Relaxed structures: Li5BiO

In Li5BiO, every Bi atom was replaced by P, As or Sb. Each began in the structure of Li5BiO, and the atoms and the lattice relaxed within its symmetry.

Li5SbO (F-43m), held on the lattice of Li5BiO, relaxed in PBEsol (VASP):
{"group": "F-43m", "cell": {"a": 7.814}, "sites": [["Li", "4c", 0.25, 0.25, 0.25], ["Li", "16e", 0.125, 0.125, 0.875], ["O", "4a", 0, 0, 0], ["Sb", "4b", 0, 0, 0.5]]}
